Relaxed surfaces of In6Ag18AuHg3 (C2/m)

Miller indices refer to the conventional cell with roughly a = 10.4 Å, b = 6.0 Å, c = 33.9 Å, beta = 88.6°. A slab's termination, or an adsorbate's site, needn't be the most stable one. Unless it was free, the lattice is the bulk crystal's, which may come from another functional.

A (001) slab (36 Ag, 2 Au, 6 Hg and 12 In atoms), relaxed in RPBE:
56
Lattice="6.1035 0 0 3.0518 5.2753 0 0 0 48.1019" pbc="T T F"
Hg 1.529 0.878 7.004
Hg 4.574 0.878 7.004
Hg 6.104 3.512 8.027
Ag 3.052 3.589 8.117
In 3.052 1.73 10.455
Ag 4.554 4.429 10.516
Ag 7.653 4.429 10.516
Ag 6.104 1.724 10.599
Ag 1.511 0.876 13.015
Ag 4.592 0.876 13.015
Ag 3.052 3.532 12.988
In 6.104 3.536 13.004
Ag 6.104 1.733 15.452
In 3.052 1.754 15.486
Ag 4.552 4.405 15.452
Ag 7.655 4.405 15.452
Ag 1.487 0.821 17.916
Ag 4.616 0.821 17.916
Au 3.052 3.482 17.919
In 6.104 3.475 17.906
In 3.052 1.757 20.349
Ag 6.104 1.731 20.381
Ag 4.564 4.405 20.379
Ag 7.643 4.405 20.379
Ag 1.505 0.869 22.825
Ag 4.599 0.869 22.825
Ag 3.052 3.542 22.818
In 6.104 3.518 22.84
Ag 6.104 1.733 25.284
In 3.052 1.758 25.262
Ag 4.557 4.407 25.277
Ag 7.65 4.407 25.277
Ag 1.512 0.871 27.723
Ag 4.591 0.871 27.723
Ag 3.052 3.544 27.721
In 6.104 3.518 27.753
In 3.052 1.8 30.196
Au 6.104 1.794 30.182
Ag 4.539 4.454 30.186
Ag 7.668 4.454 30.186
Ag 1.5 0.87 32.65
Ag 4.603 0.87 32.65
In 6.104 3.521 32.616
Ag 3.052 3.542 32.65
In 3.052 1.739 35.098
Ag 6.104 1.743 35.114
Ag 4.563 4.4 35.087
Ag 7.644 4.4 35.087
Ag 3.052 3.552 37.503
Ag 1.503 0.846 37.586
Ag 4.601 0.846 37.586
In 6.104 3.545 37.647
Ag 6.104 1.686 39.985
Hg 3.052 1.764 40.075
Hg 4.581 4.397 41.098
Hg 7.626 4.397 41.098

A (001) slab with S added as an adsorbate (36 Ag, 2 Au, 6 Hg, 12 In and 1 S atoms), relaxed in RPBE with the first 48 atoms held:
57
Lattice="3.0518 5.2753 0 -3.0518 5.2753 0 0 0 48.1019" pbc="T T F"
Hg -1.522 6.154 5.754
Hg 1.522 6.154 5.754
Hg 0 3.512 6.777
Ag 0 8.864 6.867
In 0 7.005 9.205
Ag 0 1.724 9.349
Ag -1.549 4.429 9.266
Ag 1.549 4.429 9.266
Ag 0 8.808 11.738
In 0 3.536 11.754
Ag -1.541 6.151 11.765
Ag 1.541 6.151 11.765
Ag 0 1.733 14.202
Ag -1.551 4.405 14.202
Ag 1.551 4.405 14.202
In 0 7.03 14.236
In 0 3.475 16.656
Ag -1.565 6.097 16.666
Ag 1.565 6.097 16.666
Au 0 8.757 16.669
Ag 0 1.731 19.131
Ag -1.539 4.405 19.129
Ag 1.539 4.405 19.129
In 0 7.033 19.099
In 0 3.518 21.59
Ag -1.547 6.144 21.575
Ag 1.547 6.144 21.575
Ag 0 8.817 21.568
Ag 0 1.733 24.034
Ag -1.547 4.407 24.027
Ag 1.547 4.407 24.027
In 0 7.033 24.012
In 0 3.518 26.503
Ag -1.539 6.146 26.473
Ag 1.539 6.146 26.473
Ag 0 8.82 26.471
Au 0 1.794 28.932
Ag -1.565 4.454 28.936
Ag 1.565 4.454 28.936
In 0 7.076 28.946
In 0 3.521 31.366
Ag -1.551 6.145 31.4
Ag 1.551 6.145 31.4
Ag 0 8.817 31.4
Ag -1.541 4.4 33.837
Ag 1.541 4.4 33.837
In 0 7.015 33.848
Ag 0 1.743 33.864
Ag -1.551 6.139 36.32
Ag 0.022 8.819 36.316
In 0.008 3.554 36.442
Ag 1.556 6.139 36.379
Hg 0.09 7.006 38.702
Ag -0.086 1.709 38.793
Hg 1.61 4.769 39.911
S -1.509 7.608 40.584
Hg -1.358 4.331 44.387

A (001) slab with S added as an adsorbate (36 Ag, 2 Au, 6 Hg, 12 In and 1 S atoms), relaxed in RPBE with the first 48 atoms held:
57
Lattice="3.0518 5.2753 0 -3.0518 5.2753 0 0 0 48.1019" pbc="T T F"
Hg -1.522 6.154 5.754
Hg 1.522 6.154 5.754
Hg 0 3.512 6.777
Ag 0 8.864 6.867
In 0 7.005 9.205
Ag 0 1.724 9.349
Ag -1.549 4.429 9.266
Ag 1.549 4.429 9.266
Ag 0 8.808 11.738
In 0 3.536 11.754
Ag -1.541 6.151 11.765
Ag 1.541 6.151 11.765
Ag 0 1.733 14.202
Ag -1.551 4.405 14.202
Ag 1.551 4.405 14.202
In 0 7.03 14.236
In 0 3.475 16.656
Ag -1.565 6.097 16.666
Ag 1.565 6.097 16.666
Au 0 8.757 16.669
Ag 0 1.731 19.131
Ag -1.539 4.405 19.129
Ag 1.539 4.405 19.129
In 0 7.033 19.099
In 0 3.518 21.59
Ag -1.547 6.144 21.575
Ag 1.547 6.144 21.575
Ag 0 8.817 21.568
Ag 0 1.733 24.034
Ag -1.547 4.407 24.027
Ag 1.547 4.407 24.027
In 0 7.033 24.012
In 0 3.518 26.503
Ag -1.539 6.146 26.473
Ag 1.539 6.146 26.473
Ag 0 8.82 26.471
Au 0 1.794 28.932
Ag -1.565 4.454 28.936
Ag 1.565 4.454 28.936
In 0 7.076 28.946
In 0 3.521 31.366
Ag -1.551 6.145 31.4
Ag 1.551 6.145 31.4
Ag 0 8.817 31.4
Ag -1.541 4.4 33.837
Ag 1.541 4.4 33.837
In 0 7.015 33.848
Ag 0 1.743 33.864
Ag -1.519 6.13 36.306
Ag 1.518 6.131 36.306
Ag 0 8.832 36.333
In 0 3.533 36.462
Ag 0 1.463 38.661
Hg 0 7.026 38.71
Hg -1.409 4.77 40.163
Hg 1.408 4.767 40.164
S 0.001 8.323 41.075

A (001) slab (36 Ag, 2 Au, 6 Hg and 12 In atoms), relaxed in RPBE with the first 48 atoms held:
56
Lattice="3.0518 5.2753 0 -3.0518 5.2753 0 0 0 48.1019" pbc="T T F"
Hg -1.522 6.154 5.754
Hg 1.522 6.154 5.754
Hg 0 3.512 6.777
Ag 0 8.864 6.867
In 0 7.005 9.205
Ag 0 1.724 9.349
Ag -1.549 4.429 9.266
Ag 1.549 4.429 9.266
Ag 0 8.808 11.738
In 0 3.536 11.754
Ag -1.541 6.151 11.765
Ag 1.541 6.151 11.765
Ag 0 1.733 14.202
Ag -1.551 4.405 14.202
Ag 1.551 4.405 14.202
In 0 7.03 14.236
In 0 3.475 16.656
Ag -1.565 6.097 16.666
Ag 1.565 6.097 16.666
Au 0 8.757 16.669
Ag 0 1.731 19.131
Ag -1.539 4.405 19.129
Ag 1.539 4.405 19.129
In 0 7.033 19.099
In 0 3.518 21.59
Ag -1.547 6.144 21.575
Ag 1.547 6.144 21.575
Ag 0 8.817 21.568
Ag 0 1.733 24.034
Ag -1.547 4.407 24.027
Ag 1.547 4.407 24.027
In 0 7.033 24.012
In 0 3.518 26.503
Ag -1.539 6.146 26.473
Ag 1.539 6.146 26.473
Ag 0 8.82 26.471
Au 0 1.794 28.932
Ag -1.565 4.454 28.936
Ag 1.565 4.454 28.936
In 0 7.076 28.946
In 0 3.521 31.366
Ag -1.551 6.145 31.4
Ag 1.551 6.145 31.4
Ag 0 8.817 31.4
Ag -1.541 4.4 33.837
Ag 1.541 4.4 33.837
In 0 7.015 33.848
Ag 0 1.743 33.864
Ag -1.512 6.115 36.313
Ag 1.589 6.119 36.327
Ag 0.023 8.825 36.309
In 0.026 3.557 36.473
Ag 0.086 1.603 38.677
Hg 0.099 6.821 38.964
Hg 0.336 3.807 40.62
Hg -2.728 5.144 41.162
